Relaxed point defects in InGa7N8 (Cm)

Each is one defect in a periodic cell, named by the atoms that it adds and removes. Nearby atoms may have rearranged, and its site needn't be the most stable one. Unless it was free, the lattice is the bulk crystal's, which may come from another functional.

N in place of one Ga atom (Ga27In4N33, charge +1, atomic moments summing to 0.8 μB), loosely relaxed in r2SCAN:
64
Lattice="-5.2473 6.4548 5.5928 5.2473 6.4548 -5.5928 -5.2614 6.4548 -5.5981" pbc="T T T"
Ga -0.061 11.243 -8.356
N -0.74 9.612 -7.551
Ga -2.68 9.684 -7.498
Ga -2.551 12.861 -7.45
Ga -2.669 16.067 -7.518
N -0.664 12.742 -7.373
N -3.147 6.463 -5.589
Ga -0.015 6.457 -5.565
N -3.266 9.732 -5.608
In 0.001 9.69 -5.592
N 2.151 9.663 -5.564
Ga -5.223 9.789 -5.604
N -3.184 12.917 -5.599
Ga -0.058 12.876 -5.58
N -3.242 16.134 -5.628
In -5.249 6.491 -5.473
N 2.015 6.495 -5.548
Ga -2.673 8.108 -4.705
N -0.74 7.984 -4.59
N -5.948 11.262 -4.625
Ga -2.603 11.338 -4.643
Ga -2.644 14.511 -4.638
N -5.942 14.615 -4.605
N -5.959 17.655 -4.588
Ga 2.64 8.089 -4.544
N -0.673 11.367 -4.523
N -5.75 8.294 -4.306
N -5.135 8.503 -3.042
N -3.693 8.253 -2.896
Ga -5.21 11.351 -2.87
N -3.326 4.802 -2.812
N 1.907 4.844 -2.795
Ga -0.06 4.851 -2.829
N 1.932 8.012 -2.757
Ga -0.045 8.051 -2.802
N -3.275 11.346 -2.789
Ga -5.265 14.511 -2.802
N -3.298 14.542 -2.783
Ga -0.003 11.313 -2.734
N -5.765 9.497 -2.233
N -0.872 6.473 -2.042
Ga -2.603 3.223 -1.863
Ga -2.858 6.444 -1.887
N -0.671 9.662 -1.865
Ga -2.639 9.761 -1.868
Ga -7.849 12.902 -1.866
N -5.874 12.867 -1.855
N -0.693 12.936 -1.871
N -0.632 3.217 -1.844
Ga -2.644 12.952 -1.848
In -0.034 6.495 -0.097
In -5.248 9.588 -0.089
N -3.301 6.468 0.014
N -3.148 9.684 -0.015
Ga -0.015 9.687 0.01
Ga -7.871 11.29 0.941
N -5.925 11.322 0.92
Ga -2.627 4.857 0.954
N -5.955 7.964 1.01
Ga -2.621 8.074 0.955
Ga -2.639 11.291 0.967
N -3.252 4.822 2.825
Ga -5.251 8.048 2.806
N -3.288 8.04 2.805

N in place of one Ga atom (Ga27In4N33, charge -1, atomic moments summing to 0.8 μB), loosely relaxed in r2SCAN:
64
Lattice="-5.2473 6.4548 5.5928 5.2473 6.4548 -5.5928 -5.2614 6.4548 -5.5981" pbc="T T T"
Ga -0.025 11.228 -8.346
N -0.731 9.58 -7.569
Ga -2.667 9.677 -7.477
Ga -2.762 16.11 -7.503
Ga -2.561 12.856 -7.444
N -0.729 12.547 -7.249
N -3.147 6.477 -5.574
N 2.002 6.467 -5.562
N -3.262 9.704 -5.584
In -0.036 9.741 -5.604
N 2.094 9.709 -5.59
Ga -5.242 9.779 -5.577
N -3.167 12.921 -5.571
Ga -0.026 12.864 -5.554
N -3.251 16.137 -5.59
Ga -5.256 16.165 -5.555
In -5.264 6.59 -5.395
N -0.634 7.976 -4.639
Ga -2.589 8.088 -4.602
Ga 2.528 8.105 -4.591
N -5.943 11.295 -4.638
Ga -2.617 11.323 -4.615
Ga -2.621 14.515 -4.631
N -5.942 14.628 -4.598
N -5.941 17.688 -4.577
N -0.689 11.378 -4.465
N -6.012 8.385 -4.384
N -5.659 8.409 -2.99
Ga -5.239 11.305 -2.864
N -3.292 4.806 -2.799
Ga -0.017 4.813 -2.847
N 1.934 4.821 -2.802
Ga -0.067 8.035 -2.798
N 1.912 8.011 -2.752
N -3.084 8.112 -2.794
N -3.286 11.298 -2.759
Ga -5.256 14.483 -2.798
N -3.284 14.525 -2.775
Ga -0.003 11.336 -2.693
N -6.037 9.602 -2.261
N -0.742 6.397 -2.025
Ga -2.597 3.23 -1.863
Ga -2.729 6.487 -1.908
Ga -2.557 9.662 -1.885
Ga -7.858 12.912 -1.851
N -5.881 12.857 -1.867
N -0.626 3.21 -1.844
N -0.574 9.686 -1.82
Ga -2.642 12.916 -1.846
N -0.691 12.953 -1.835
In -5.259 9.573 -0.205
In -0.003 6.511 -0.084
N -3.272 6.462 0.015
N -3.145 9.684 -0.019
Ga -5.246 12.887 0.006
N -5.912 11.297 0.902
Ga -2.623 4.867 0.958
N -5.927 7.978 1.002
Ga -2.626 8.076 0.951
Ga -7.861 11.301 0.952
Ga -2.627 11.28 0.962
N -3.286 4.866 2.819
N -3.288 8.044 2.809
Ga -5.249 8.051 2.812

N in place of one Ga atom (Ga27In4N33, charge -3, atomic moments summing to 0.7 μB), loosely relaxed in r2SCAN:
64
Lattice="-5.2473 6.4548 5.5928 5.2473 6.4548 -5.5928 -5.2614 6.4548 -5.5981" pbc="T T T"
Ga -0.464 11.382 -8.371
N -0.806 9.653 -7.514
Ga -2.7 16.102 -7.489
Ga -2.726 9.568 -7.273
In -5.201 6.525 -5.617
N -3.101 6.47 -5.577
Ga -0.027 6.483 -5.587
In 0.037 9.716 -5.589
N 2.138 9.738 -5.592
Ga -5.209 16.129 -5.6
N -3.238 16.137 -5.594
Ga -5.305 9.695 -5.529
Ga -0.034 12.935 -5.511
N -3.318 9.636 -5.436
N -3.126 12.911 -5.443
N -5.849 17.682 -4.738
N -0.69 8.002 -4.616
Ga -2.605 8.058 -4.561
Ga 2.583 8.082 -4.579
N -5.974 8.156 -4.563
N -5.927 11.25 -4.587
Ga -2.647 11.322 -4.606
N -0.691 11.382 -4.552
Ga -2.635 14.513 -4.64
N -5.916 14.626 -4.603
N 2.748 5.293 -3.046
N 1.842 8.234 -2.875
N -3.333 4.778 -2.817
Ga -0.025 8.047 -2.788
Ga -5.279 8.108 -2.761
N -3.286 8.16 -2.775
Ga -5.25 11.306 -2.795
Ga 0.003 11.313 -2.764
Ga -5.264 14.577 -2.799
N -3.311 14.586 -2.775
Ga -0.134 4.893 -2.74
N -3.293 11.294 -2.724
N 1.744 4.674 -2.399
N -0.887 6.492 -1.964
N -5.988 9.722 -1.966
N -0.726 12.935 -1.972
Ga -2.623 3.27 -1.873
Ga -2.574 9.691 -1.859
N -0.63 9.701 -1.851
Ga -7.829 12.906 -1.856
N -5.874 12.931 -1.876
Ga -2.677 12.967 -1.931
N -0.653 3.214 -1.813
Ga -2.994 6.441 -1.833
N -5.281 6.495 -1.795
In 0.095 6.468 -0.101
N -3.299 13.001 -0.093
In -5.249 9.702 -0.004
N -3.13 9.71 0.019
N -3.257 6.494 0.153
Ga -2.513 11.413 0.7
Ga -2.6 4.878 0.998
N -5.931 8.03 1.039
Ga -2.585 8.104 1.003
Ga -7.898 11.287 0.992
N -5.928 11.409 0.995
Ga -5.258 8.09 2.822
N -3.283 4.889 2.851
N -3.295 8.043 2.858

N in place of one In atom (Ga28In3N33, charge +2), loosely relaxed in r2SCAN:
64
Lattice="-5.2473 6.4548 5.5928 5.2473 6.4548 -5.5928 -5.2614 6.4548 -5.5981" pbc="T T T"
Ga 0.003 11.382 -8.421
N -0.717 9.762 -7.633
Ga -2.668 9.718 -7.498
Ga -2.625 12.906 -7.464
Ga -2.668 16.095 -7.499
N -0.651 12.907 -7.417
N 1.872 6.452 -5.588
N 2.128 9.642 -5.585
N -3.27 9.703 -5.604
In -0.029 9.706 -5.599
N -3.153 12.907 -5.596
N -3.271 16.11 -5.606
N -5.788 7.706 -4.872
N -5.788 18.107 -4.871
N -0.807 7.969 -4.658
Ga 2.624 7.989 -4.697
Ga -2.76 8.076 -4.647
N -5.927 11.116 -4.608
Ga -2.632 11.315 -4.614
Ga -2.632 14.5 -4.614
N -5.928 14.698 -4.608
N -0.679 11.411 -4.482
Ga -0.036 4.872 -2.852
Ga -0.034 8.034 -2.852
N -3.31 4.834 -2.784
N 1.97 4.867 -2.845
Ga -5.245 7.976 -2.83
N 1.97 8.036 -2.846
N -3.311 8.069 -2.784
Ga -5.277 11.264 -2.79
N -3.278 11.308 -2.753
Ga -5.276 14.549 -2.789
N -3.277 14.505 -2.754
Ga 0.023 11.28 -2.682
N -0.715 6.453 -1.983
N -5.963 9.596 -2.041
Ga -2.609 3.231 -1.874
N -0.64 3.255 -1.882
Ga -2.657 6.451 -1.869
Ga -2.609 9.671 -1.874
N -0.64 9.65 -1.883
Ga -7.969 12.907 -1.895
N -5.979 12.906 -1.879
Ga -2.681 12.907 -1.784
N -0.539 12.907 -1.432
Ga 0.027 3.173 -0.059
Ga 0.027 9.73 -0.06
N -3.244 6.452 0.026
In -0.017 6.453 0.001
In -5.278 9.654 -0.005
N -3.122 9.717 0.008
N -8.918 12.907 -0.004
Ga -5.338 12.908 -0.02
N -0.044 12.905 -0.01
Ga -5.246 6.452 0.068
Ga -8.008 11.283 0.946
N -6.055 11.393 0.935
Ga -2.625 11.37 0.897
Ga -2.616 4.811 0.963
Ga -2.616 8.093 0.963
N -5.927 7.948 1.11
N -3.287 4.827 2.817
N -3.287 8.077 2.817
Ga -5.225 8.081 2.91

N in place of one In atom (Ga28In3N33, charge -2), loosely relaxed in r2SCAN:
64
Lattice="-5.2473 6.4548 5.5928 5.2473 6.4548 -5.5928 -5.2614 6.4548 -5.5981" pbc="T T T"
Ga -0.028 11.387 -8.398
N -0.731 9.713 -7.603
Ga -2.685 9.672 -7.489
Ga -2.685 16.146 -7.489
Ga -2.622 12.909 -7.437
N -0.669 12.91 -7.36
N -3.301 9.649 -5.6
N 2.148 9.635 -5.602
In 0.017 9.682 -5.623
N -3.183 12.909 -5.578
N -3.301 16.17 -5.599
Ga -0.024 12.909 -5.528
Ga -2.651 8.031 -4.654
Ga 2.577 7.954 -4.676
N -5.932 11.087 -4.65
N -5.933 14.73 -4.651
N -5.204 6.453 -4.627
N -5.969 7.783 -4.614
Ga -2.64 11.279 -4.647
N -0.697 11.365 -4.603
Ga -2.64 14.54 -4.647
N -5.968 18.035 -4.614
N -0.679 8.052 -4.547
N -3.31 4.825 -2.782
Ga -0.004 4.836 -2.774
N 1.96 4.865 -2.778
Ga -5.276 7.977 -2.807
N 1.96 8.044 -2.778
N -3.31 8.084 -2.782
Ga -0.004 8.073 -2.774
Ga -5.252 11.251 -2.841
N -3.297 11.268 -2.807
Ga -0.049 11.374 -2.753
Ga -5.252 14.567 -2.841
N -3.297 14.55 -2.807
N -0.729 6.455 -1.962
N -5.978 9.65 -2.009
N -5.871 12.909 -2.038
Ga -2.584 3.219 -1.893
N -0.626 3.204 -1.874
Ga -2.677 6.455 -1.89
Ga -2.585 9.69 -1.893
N -0.626 9.705 -1.874
Ga -7.875 12.909 -1.933
Ga -2.644 12.909 -1.862
N -0.751 12.909 -1.942
N -7.848 12.909 -0.075
Ga -0.034 3.016 -0.012
N -3.253 6.454 0.017
In -0.041 6.454 0.026
In -5.23 9.683 -0.03
N -3.1 9.728 -0.009
Ga -0.035 9.892 -0.013
Ga -5.562 12.91 -0.026
N -3.449 12.909 -0.046
Ga -2.614 4.798 0.947
Ga -2.614 8.111 0.947
Ga -7.897 11.332 0.939
Ga -2.671 11.409 0.917
N -5.944 7.999 0.99
N -5.925 11.313 1.046
N -3.309 4.843 2.772
Ga -5.296 7.99 2.84
N -3.309 8.066 2.771

N in place of one In atom (Ga28In3N33, charge -4), loosely relaxed in r2SCAN:
64
Lattice="-5.2473 6.4548 5.5928 5.2473 6.4548 -5.5928 -5.2614 6.4548 -5.5981" pbc="T T T"
Ga -0.053 11.303 -8.418
N -0.759 9.686 -7.525
Ga -2.628 16.092 -7.468
Ga -2.699 9.679 -7.445
Ga -2.574 12.9 -7.438
N -0.616 12.905 -7.395
Ga -5.29 9.578 -5.557
In 0.043 9.649 -5.599
N -3.282 9.682 -5.561
N 2.151 9.652 -5.595
In -5.258 12.927 -5.573
N -3.135 12.91 -5.562
N -3.291 16.141 -5.595
N 1.817 6.431 -5.5
Ga 2.745 7.96 -4.697
N -5.893 8.116 -4.571
Ga -2.662 8.056 -4.616
N -5.892 11.193 -4.605
Ga -2.62 11.285 -4.607
N -0.684 11.363 -4.591
Ga -2.64 14.548 -4.623
N -5.957 14.635 -4.603
N -0.691 8.041 -4.524
N -5.961 17.676 -4.54
N -3.323 4.852 -2.754
Ga 0.018 4.897 -2.772
Ga -5.269 8.047 -2.833
Ga 0.038 8.009 -2.78
N 2 8.011 -2.77
Ga 0.031 11.105 -2.811
N -3.253 11.245 -2.769
Ga -5.258 11.29 -2.784
Ga -5.303 14.551 -2.793
N -3.343 14.642 -2.821
N 1.97 4.867 -2.744
N -3.301 8.066 -2.749
N -5.938 9.673 -1.952
Ga -2.584 3.253 -1.867
Ga -2.676 6.455 -1.853
N -0.728 6.459 -1.939
Ga -2.573 9.655 -1.852
N -5.64 12.917 -1.923
N -0.637 3.373 -1.823
N -0.629 9.549 -1.839
Ga -2.854 12.975 -1.795
N -1.054 13.423 -1.778
Ga -8.665 12.859 -1.719
N -0.013 12.443 -1.568
In -5.208 9.719 -0.008
N -3.108 9.681 0.017
Ga -0.045 9.814 0.031
N -7.906 12.916 -0.014
Ga -5.569 12.905 -0.011
N -3.252 6.436 0.054
Ga -5.25 6.455 0.062
Ga -2.56 4.792 0.981
N -5.947 8.008 0.964
Ga -2.627 8.076 1.015
Ga -7.928 11.308 0.967
Ga -2.562 11.358 0.953
N -5.956 11.318 1.073
N -3.233 4.715 2.763
N -3.411 8.116 2.813
Ga -5.396 8.207 2.806

N in place of one In atom (Ga28In3N33, charge +1, atomic moments summing to 0.8 μB), loosely relaxed in r2SCAN:
64
Lattice="-5.2473 6.4548 5.5928 5.2473 6.4548 -5.5928 -5.2614 6.4548 -5.5981" pbc="T T T"
Ga -0.005 11.391 -8.464
N -0.72 9.769 -7.644
Ga -2.675 9.7 -7.491
Ga -2.62 12.907 -7.456
Ga -2.676 16.113 -7.49
N -0.646 12.907 -7.423
N 1.851 6.452 -5.587
N -3.267 9.685 -5.594
In -0.023 9.733 -5.61
N 2.119 9.661 -5.595
N -3.158 12.907 -5.589
N -3.269 16.129 -5.593
N -5.921 7.694 -4.875
N -5.921 18.12 -4.875
Ga -2.669 8.033 -4.672
Ga 2.562 8.004 -4.685
N -0.714 8.007 -4.63
N -5.93 11.106 -4.614
Ga -2.637 11.304 -4.617
Ga -2.637 14.51 -4.617
N -5.931 14.707 -4.614
N -0.686 11.421 -4.477
Ga -5.253 7.969 -2.871
N -3.31 4.834 -2.81
Ga -0.015 4.856 -2.827
N 1.969 4.862 -2.816
Ga -0.015 8.048 -2.827
N 1.969 8.042 -2.817
N -3.31 8.07 -2.809
Ga -5.267 11.256 -2.799
N -3.285 11.293 -2.764
N -3.284 14.52 -2.764
Ga -5.266 14.557 -2.799
Ga 0.011 11.309 -2.663
N -5.968 9.59 -2.051
N -0.722 6.452 -1.983
Ga -2.61 3.239 -1.882
N -0.639 3.239 -1.872
Ga -2.669 6.451 -1.888
Ga -2.611 9.665 -1.882
N -0.641 9.665 -1.872
N -5.903 12.907 -1.913
Ga -7.887 12.907 -1.847
Ga -2.73 12.906 -1.799
N -0.682 12.906 -1.427
Ga 0.019 3.134 -0.046
N -3.244 6.452 0.018
In -0.025 6.452 0.003
In -5.271 9.626 -0.017
N -3.13 9.699 -0.001
Ga 0.018 9.769 -0.046
N -8.416 12.907 -0.016
Ga -5.354 12.907 -0.01
N -0.35 12.906 -0.003
Ga -5.246 6.452 0.066
Ga -7.916 11.326 0.92
Ga -2.685 11.356 0.908
Ga -2.621 4.815 0.968
Ga -2.622 8.089 0.968
N -5.962 11.353 0.963
N -5.933 7.938 1.116
N -3.29 4.847 2.82
N -3.29 8.057 2.819
Ga -5.236 8.048 2.931

N in place of one In atom (Ga28In3N33, charge -1, atomic moments summing to 0.8 μB), loosely relaxed in r2SCAN:
64
Lattice="-5.2473 6.4548 5.5928 5.2473 6.4548 -5.5928 -5.2614 6.4548 -5.5981" pbc="T T T"
N -0.109 12.909 -10.637
Ga -0.025 11.344 -8.361
N -0.738 9.709 -7.609
Ga -2.695 9.667 -7.483
Ga -2.695 16.151 -7.483
Ga -2.61 12.909 -7.437
N -0.64 12.909 -7.386
N -3.296 9.65 -5.591
N 2.155 9.637 -5.597
In 0.023 9.687 -5.621
N -3.169 12.909 -5.58
N -3.296 16.169 -5.591
Ga 2.538 7.955 -4.668
N -5.969 7.707 -4.619
Ga -2.628 8.045 -4.645
N -5.928 11.086 -4.64
Ga -2.632 11.283 -4.642
N -0.689 11.368 -4.602
Ga -2.633 14.535 -4.642
N -5.928 14.733 -4.64
N -5.969 18.111 -4.62
N -0.668 8.06 -4.541
N -3.313 4.832 -2.783
Ga 0 4.834 -2.763
N 1.968 4.863 -2.772
Ga -5.272 8.02 -2.769
N 1.968 8.046 -2.772
N -3.313 8.077 -2.783
Ga 0 8.075 -2.763
Ga -5.25 11.264 -2.833
N -3.298 11.267 -2.804
Ga -0.045 11.377 -2.752
Ga -5.25 14.554 -2.833
N -3.298 14.552 -2.805
N -0.724 6.455 -1.958
N -5.985 9.654 -2.016
N -5.878 12.909 -2.018
Ga -2.584 3.215 -1.888
N -0.624 3.196 -1.856
Ga -2.668 6.454 -1.876
Ga -2.584 9.693 -1.888
N -0.623 9.714 -1.856
Ga -7.881 12.909 -1.912
Ga -2.658 12.909 -1.864
N -0.76 12.909 -1.93
Ga -0.016 3.041 -0.007
N -3.241 6.454 0.025
In -0.029 6.455 0.026
In -5.225 9.677 -0.027
N -3.093 9.727 -0.005
Ga -0.016 9.868 -0.007
N -7.869 12.909 -0.047
Ga -5.563 12.909 -0.013
N -3.454 12.909 -0.047
Ga -5.255 6.455 0.066
Ga -7.875 11.319 0.948
Ga -2.71 11.409 0.924
Ga -2.611 4.8 0.959
N -5.937 7.996 0.991
Ga -2.612 8.109 0.959
N -5.915 11.304 1.052
N -3.31 4.846 2.782
Ga -5.293 7.988 2.841
N -3.31 8.063 2.782

N in place of one In atom (Ga28In3N33, charge -3, atomic moments summing to 0.7 μB), loosely relaxed in r2SCAN:
64
Lattice="-5.2473 6.4548 5.5928 5.2473 6.4548 -5.5928 -5.2614 6.4548 -5.5981" pbc="T T T"
Ga -0.054 11.317 -8.448
N -0.743 9.699 -7.54
Ga -2.621 16.069 -7.457
Ga -2.679 9.704 -7.447
Ga -2.574 12.895 -7.437
N -0.617 12.903 -7.393
N -2.771 6.456 -5.56
Ga -0.34 6.455 -5.596
N -3.283 9.695 -5.561
In 0.018 9.677 -5.599
N 2.125 9.656 -5.601
In -5.249 12.923 -5.583
N -3.126 12.905 -5.562
N -3.289 16.123 -5.583
N 1.814 6.451 -5.541
Ga -5.291 9.591 -5.542
Ga -0.007 12.906 -5.515
Ga -5.301 16.242 -5.547
Ga 2.694 7.99 -4.659
N -5.943 8.13 -4.58
Ga -2.683 8.056 -4.619
N -5.894 11.203 -4.605
Ga -2.632 11.29 -4.588
Ga -2.648 14.532 -4.605
N -5.944 14.625 -4.598
N -5.962 17.699 -4.587
N -0.703 8.046 -4.533
N -0.686 11.374 -4.531
Ga -5.279 8.038 -2.852
N -3.328 4.839 -2.756
Ga 0.007 4.904 -2.777
N 1.964 4.875 -2.759
Ga 0.015 8.004 -2.779
N 1.976 8.006 -2.76
N -3.312 8.074 -2.752
Ga 0.091 11.037 -2.796
Ga -5.302 11.299 -2.772
Ga -5.327 14.527 -2.777
N -3.345 14.571 -2.777
N -3.288 11.281 -2.744
Ga -2.608 3.25 -1.865
Ga -2.693 6.454 -1.853
N -0.744 6.458 -1.941
N -5.938 9.657 -1.947
Ga -2.599 9.66 -1.85
N -5.945 12.908 -1.929
N -0.649 3.374 -1.819
N -0.643 9.552 -1.825
Ga -8.33 12.869 -1.81
Ga -2.776 12.947 -1.778
N -0.904 13.365 -1.776
N 0.12 12.501 -1.675
In -5.225 9.694 0.005
N -3.121 9.689 0.012
N -3.258 6.444 0.055
Ga -2.572 11.362 0.942
Ga -2.558 4.789 0.951
N -5.95 7.994 1.024
Ga -2.612 8.091 0.99
Ga -7.942 11.305 0.97
N -5.961 11.323 1.062
N -3.211 4.69 2.743
N -3.354 8.137 2.8
Ga -5.301 8.266 2.822

Ga in place of one N atom (Ga29In4N31, charge +2, atomic moments summing to 1.4 μB), loosely relaxed in r2SCAN:
64
Lattice="-5.2473 6.4548 5.5928 5.2473 6.4548 -5.5928 -5.2614 6.4548 -5.5981" pbc="T T T"
Ga 0.017 11.278 -8.315
N -0.734 9.665 -7.56
Ga -2.589 12.908 -7.451
N -0.633 12.908 -7.454
Ga -2.671 9.63 -7.421
N -3.102 6.454 -5.594
Ga -0.637 6.457 -5.588
In 0.003 9.647 -5.598
N 2.127 9.648 -5.588
N -3.299 9.681 -5.591
In -5.242 12.908 -5.604
N -3.133 12.908 -5.603
Ga -0.022 12.908 -5.575
N -3.298 16.136 -5.587
Ga -2.611 11.278 -4.704
Ga -2.611 14.537 -4.703
Ga -2.738 8.117 -4.578
N -5.834 8.18 -4.562
N -5.956 11.207 -4.614
N -0.682 11.368 -4.621
N -5.956 14.609 -4.614
N -5.831 17.637 -4.562
N -0.8 8.036 -4.544
Ga 2.812 8.332 -4.388
N -3.303 11.244 -2.866
N -3.303 14.567 -2.862
Ga -0.027 4.856 -2.785
Ga -0.028 8.051 -2.784
Ga -5.279 11.281 -2.816
Ga 0.004 11.271 -2.833
Ga -5.279 14.534 -2.816
N -3.297 4.821 -2.721
N 1.953 4.824 -2.713
Ga -5.231 8.082 -2.722
N -3.298 8.084 -2.721
N 1.952 8.085 -2.708
Ga -2.552 12.903 -2.222
N -0.711 6.453 -1.968
N -5.981 9.696 -1.967
N -0.648 12.907 -2.035
Ga -2.572 3.203 -1.878
N -0.621 3.218 -1.867
Ga -2.647 6.453 -1.859
Ga -2.572 9.702 -1.878
N -0.621 9.689 -1.865
Ga -7.946 12.908 -1.948
N -5.98 12.908 -1.942
Ga -7.918 9.731 -1.825
Ga 0.004 3.26 -0.008
N -3.278 6.453 0.008
Ga 0.006 9.646 -0.008
In -5.245 9.714 -0.005
N -3.121 9.712 0.004
Ga -3.47 12.913 -0.029
In -0.023 12.909 -0.03
Ga -2.616 4.868 0.953
N -5.929 7.993 0.971
Ga -2.616 8.038 0.952
Ga -7.982 11.246 1.015
N -6.043 11.329 1.046
Ga -2.432 11.026 1.201
N -3.301 4.828 2.784
Ga -5.244 8.089 2.76
N -3.301 8.077 2.782

Ga in place of one N atom (Ga29In4N31, charge +4), loosely relaxed in r2SCAN:
64
Lattice="-5.2473 6.4548 5.5928 5.2473 6.4548 -5.5928 -5.2614 6.4548 -5.5981" pbc="T T T"
Ga 0.011 11.126 -8.489
N -0.776 9.663 -7.577
Ga -3.043 12.912 -7.649
Ga -2.717 9.665 -7.517
Ga -2.717 16.157 -7.516
Ga -0.957 12.913 -6.192
N -3.049 12.911 -5.693
Ga -0.039 6.458 -5.598
Ga -5.241 9.667 -5.598
N -3.27 9.665 -5.634
In 0.006 9.695 -5.62
N 2.111 9.675 -5.636
Ga -5.241 16.156 -5.6
N -3.27 16.159 -5.633
Ga -2.638 8.047 -4.683
Ga 2.602 8.06 -4.706
N -0.668 11.483 -4.689
N -0.717 7.999 -4.636
N -5.971 8.14 -4.627
N -5.837 11.18 -4.601
Ga -2.688 11.248 -4.643
N -5.836 14.643 -4.601
Ga -2.687 14.575 -4.644
N -5.971 17.682 -4.629
N 1.893 4.802 -2.867
N 1.893 8.112 -2.867
Ga -5.238 8.24 -2.892
N -3.322 4.842 -2.812
Ga -0.09 4.845 -2.845
N -3.324 8.071 -2.812
Ga -0.089 8.068 -2.846
Ga -5.244 11.303 -2.788
N -3.285 11.282 -2.81
Ga -5.244 14.519 -2.788
N -3.285 14.541 -2.812
Ga -0.111 11.229 -2.717
N -0.725 6.457 -1.997
N -6.023 9.706 -1.982
N -0.741 12.911 -2.018
Ga -2.626 3.238 -1.891
N -0.664 3.26 -1.861
Ga -2.698 6.457 -1.891
Ga -2.627 9.674 -1.891
N -0.665 9.653 -1.862
Ga -7.842 12.912 -1.895
N -5.889 12.911 -1.89
Ga -2.694 12.912 -1.895
N -8.402 12.912 -0.055
In -0.045 6.457 -0.019
In -5.241 9.674 -0.025
N -3.136 9.692 -0.043
N -3.295 12.911 -0.027
N -3.023 6.456 0.052
Ga -2.47 4.732 0.908
N -5.914 7.884 0.905
Ga -2.469 8.18 0.907
Ga -7.885 11.322 0.909
Ga -2.646 11.308 0.887
N -5.964 11.371 0.957
Ga -4.507 6.453 1.197
N -3.362 4.919 2.693
N -3.362 7.995 2.692
Ga -5.358 8.139 2.875
In -5.239 6.457 5.554

Ga in place of one N atom (Ga29In4N31, charge -2), relaxed in r2SCAN:
64
Lattice="-5.2473 6.4548 5.5928 5.2473 6.4548 -5.5928 -5.2614 6.4548 -5.5981" pbc="T T T"
Ga 0.003 11.255 -8.321
N -0.717 9.641 -7.53
Ga -2.61 12.907 -7.51
N -0.642 12.908 -7.466
Ga -2.659 9.625 -7.427
N -3.288 6.453 -5.589
Ga -0.284 6.453 -5.554
In 0.057 9.571 -5.573
Ga -5.259 9.715 -5.587
N -3.299 9.657 -5.601
N 2.153 9.802 -5.59
In -5.192 12.908 -5.612
N -3.09 12.907 -5.619
Ga -0.02 12.908 -5.584
Ga -5.259 16.101 -5.586
N -3.299 16.158 -5.601
Ga -2.595 11.252 -4.717
Ga -2.595 14.563 -4.716
Ga -2.775 8.061 -4.602
N -5.933 11.24 -4.606
N -0.664 11.343 -4.65
N -5.933 14.576 -4.606
N -0.867 8.015 -4.531
N -5.834 8.244 -4.527
Ga 2.711 8.246 -4.518
N -5.834 17.573 -4.527
N -3.295 11.219 -2.924
N -3.295 14.597 -2.924
Ga -0.024 4.849 -2.799
Ga -0.024 8.058 -2.799
Ga -5.262 11.311 -2.795
Ga 0.012 11.278 -2.842
Ga -5.261 14.506 -2.795
N -3.308 4.835 -2.719
N 1.946 4.775 -2.669
Ga -5.244 8.106 -2.727
N -3.308 8.071 -2.72
N 1.946 8.131 -2.669
Ga -2.595 12.908 -2.113
N -0.621 12.908 -2.101
N -0.711 6.453 -1.956
Ga -2.59 3.203 -1.868
N -0.63 3.21 -1.863
N -5.965 9.72 -1.938
Ga -2.591 9.703 -1.869
N -0.63 9.696 -1.862
Ga -7.962 12.908 -1.867
N -6.022 12.908 -1.921
Ga -2.657 6.453 -1.849
Ga -7.907 9.736 -1.834
N -3.283 6.453 0.016
N -3.095 9.56 0.002
In -5.189 9.789 0.019
Ga -3.293 12.907 -0.006
In -0.255 12.908 -0.013
N -5.912 8.019 0.943
Ga -2.599 4.9 0.963
Ga -2.6 8.007 0.962
Ga -8.023 11.3 0.991
Ga -2.537 11.116 1.074
N -6.115 11.345 1.062
N -3.29 4.84 2.791
Ga -5.235 8.083 2.75
N -3.29 8.066 2.79

Ga in place of one N atom (Ga29In4N31, charge +3, atomic moments summing to 0.7 μB), loosely relaxed in r2SCAN:
64
Lattice="-5.2473 6.4548 5.5928 5.2473 6.4548 -5.5928 -5.2614 6.4548 -5.5981" pbc="T T T"
Ga 0.027 11.28 -8.313
N -0.734 9.671 -7.559
Ga -2.573 12.908 -7.451
Ga -2.668 9.641 -7.432
N -0.62 12.908 -7.449
Ga -5.245 9.722 -5.606
N -3.285 9.693 -5.589
In 0.008 9.665 -5.6
N 2.13 9.655 -5.587
In -5.249 12.907 -5.6
N -3.137 12.908 -5.603
Ga -0.016 12.908 -5.568
Ga -5.245 16.094 -5.606
N -3.285 16.123 -5.589
Ga 1.591 6.455 -5.499
Ga -2.61 11.285 -4.704
Ga -2.61 14.53 -4.705
N -0.745 8.012 -4.566
Ga -2.717 8.145 -4.564
N -5.806 8.178 -4.567
N -5.953 11.201 -4.613
N -0.687 11.375 -4.604
N -5.953 14.614 -4.614
N -5.806 17.638 -4.568
Ga 2.846 8.348 -4.41
Ga -0.02 4.862 -2.78
Ga -0.02 8.045 -2.78
Ga -5.294 11.275 -2.815
N -3.309 11.26 -2.822
Ga -0.011 11.265 -2.818
Ga -5.294 14.541 -2.816
N -3.309 14.556 -2.822
N -3.283 4.819 -2.723
N 1.962 4.842 -2.742
Ga -5.22 8.081 -2.72
N -3.283 8.087 -2.723
N 1.962 8.064 -2.741
Ga -2.552 12.908 -2.28
N -0.707 6.453 -1.968
N -5.981 9.689 -1.967
Ga -7.971 12.908 -2.009
N -6.008 12.908 -1.991
N -0.691 12.908 -1.985
Ga -2.563 3.215 -1.861
N -0.616 3.228 -1.865
Ga -2.64 6.453 -1.855
Ga -2.563 9.692 -1.861
N -0.616 9.679 -1.864
Ga -7.915 9.72 -1.84
Ga -6.09 12.907 -0.067
N -3.275 6.453 0.01
In -5.24 9.695 -0.008
N -3.118 9.707 0.006
In -10.484 12.909 -0.013
N -8.282 12.908 -0.011
Ga -2.615 4.868 0.949
Ga -2.615 8.038 0.949
N -5.935 7.986 0.989
Ga -7.965 11.217 1.029
N -5.993 11.347 1.027
Ga -2.401 11.013 1.183
N -3.32 4.82 2.779
Ga -5.258 8.095 2.776
N -3.32 8.087 2.779
